Relaxed structures from a DFT study of N on O's site next to interstitial H in ZnO (P63mc)

They can include metastable forms, forms that only their symmetry keeps from distorting, and reference structures, such as a clean host or a free molecule. Many lattices were held, and may come from another functional. Learned potentials proposed many of the starting structures, and made any amorphous part.

A supercell with the defect (1 H, 1 N, 69 O and 70 Zn atoms, charge +1, net moment 1 μB), relaxed in HSE06:
141
Lattice="0 11.2078 -5.2115 8.0885 -8.4059 -5.2115 -8.0885 -8.4059 -5.2115" pbc="T T T"
O 0.001 -9.351 -13.658
O -0.007 -3.733 -13.575
Zn 0.002 -7.49 -13.018
Zn -1.644 -4.706 -12.975
Zn 1.639 -4.693 -13.012
Zn -3.228 -1.878 -13.029
Zn 3.235 -1.864 -13.006
Zn 0.009 -1.832 -12.963
O -1.611 -10.27 -11.053
O -3.199 -7.489 -11.073
O -3.237 -1.86 -11.054
O -4.878 0.934 -11.052
O -0.005 -13.079 -11.042
O 1.612 -10.283 -11.049
O 0.007 -7.48 -11.044
O 3.227 -7.483 -11.045
O -1.624 -4.68 -11.019
O 1.616 -4.681 -11.041
O -0.002 -1.865 -11.004
O 3.224 -1.871 -11.028
O -1.633 0.942 -11.038
O 1.606 0.925 -11.026
O 4.843 0.937 -11.039
Zn -1.637 -12.108 -10.417
Zn 1.624 -12.135 -10.404
Zn 0.007 -9.343 -10.412
Zn -1.597 -6.552 -10.402
Zn 1.618 -6.547 -10.41
Zn -3.229 -3.715 -10.409
Zn 0.003 -3.746 -10.414
Zn 3.234 -3.745 -10.423
Zn -4.859 -0.939 -10.422
Zn -1.632 -0.925 -10.412
Zn 1.62 -0.933 -10.38
Zn 4.853 -0.939 -10.434
Zn -6.512 1.822 -10.417
Zn 6.469 1.848 -10.422
Zn -3.259 1.869 -10.419
Zn -0.009 1.857 -10.394
Zn 3.221 1.851 -10.397
Zn -0.27 -14.791 -10.233
O -4.8 -6.516 -8.505
O 4.864 -0.949 -8.456
O 1.616 4.667 -8.454
O 4.873 4.66 -8.455
O -1.608 -12.149 -8.439
O 1.615 -12.147 -8.43
O -0.002 -9.352 -8.434
O 3.23 -9.351 -8.436
O -3.242 -9.346 -8.443
O -1.613 -6.551 -8.429
O 1.617 -6.551 -8.432
O 4.859 -6.554 -8.432
O 0 -3.752 -8.44
O 3.24 -3.757 -8.445
O 6.478 -3.754 -8.438
O -6.471 -3.749 -8.446
O -3.234 -3.736 -8.438
O -4.858 -0.942 -8.446
O -1.63 -0.936 -8.439
O 1.62 -0.934 -8.392
O -6.476 1.855 -8.442
O -3.249 1.865 -8.443
O 0.006 1.854 -8.403
O 3.23 1.857 -8.405
O 6.482 1.864 -8.448
O -4.853 4.675 -8.427
O -1.627 4.659 -8.446
Zn -4.843 -10.301 -7.815
Zn -1.619 -10.274 -7.805
Zn 1.616 -10.276 -7.796
Zn 4.848 -10.277 -7.81
Zn -3.223 -7.484 -7.807
Zn 0.004 -7.486 -7.803
Zn 3.232 -7.487 -7.815
Zn -4.849 -4.661 -7.812
Zn -1.621 -4.679 -7.815
Zn 1.618 -4.681 -7.818
Zn 4.856 -4.683 -7.819
Zn -6.472 -1.875 -7.816
Zn -3.244 -1.871 -7.807
Zn -0.022 -1.886 -7.839
Zn 3.256 -1.891 -7.842
Zn 6.478 -1.879 -7.822
Zn -4.859 0.921 -7.811
Zn -1.638 0.927 -7.824
Zn 1.617 0.929 -7.767
Zn 4.871 0.912 -7.842
Zn -3.238 3.728 -7.809
Zn -0.003 3.744 -7.832
Zn 3.235 3.749 -7.843
Zn -1.622 6.526 -7.821
Zn 1.617 6.532 -7.822
H -7.033 -7.158 -6.557
O -0.032 -1.9 -5.857
O 3.271 -1.903 -5.86
O 3.244 3.771 -5.863
O -0.023 9.307 -5.852
N -6.473 -7.48 -5.758
O -3.27 -7.466 -5.833
O -0.016 -7.489 -5.823
O 3.219 -7.494 -5.831
O 6.474 -7.475 -5.836
O -1.632 -4.686 -5.837
O 1.62 -4.679 -5.839
O 4.871 -4.689 -5.835
O -4.85 -4.646 -5.84
O -3.244 -1.868 -5.831
O -1.639 0.921 -5.84
O -3.237 3.723 -5.831
O -0.001 3.752 -5.846
O -1.626 6.526 -5.843
O 1.617 6.536 -5.844
O 1.63 0.922 -5.718
Zn 1.619 -1.053 -5.317
Zn -0.067 1.902 -5.277
Zn 3.329 1.92 -5.311
Zn 4.811 -6.553 -5.219
Zn -4.849 -6.488 -5.19
Zn -1.633 -6.549 -5.211
Zn 1.6 -6.546 -5.22
Zn -0.011 -3.768 -5.216
Zn 3.243 -3.766 -5.213
Zn -3.228 -3.728 -5.201
Zn -4.862 -0.942 -5.204
Zn -1.628 -0.945 -5.211
Zn 4.86 -0.939 -5.21
Zn -3.257 1.859 -5.203
Zn -1.63 4.67 -5.208
Zn 1.619 4.676 -5.214
Zn -0.008 7.446 -5.212
O 1.621 -1.008 -3.298
Zn 1.68 0.887 -3.31
O -0.003 -3.754 -3.24
O 3.243 -3.755 -3.237
O -3.239 -3.738 -3.222
O -1.616 -0.94 -3.229
O 0.014 1.854 -3.245
Zn -0.012 -1.894 -2.614
Zn -1.615 0.919 -2.615
Zn 0.008 3.732 -2.61
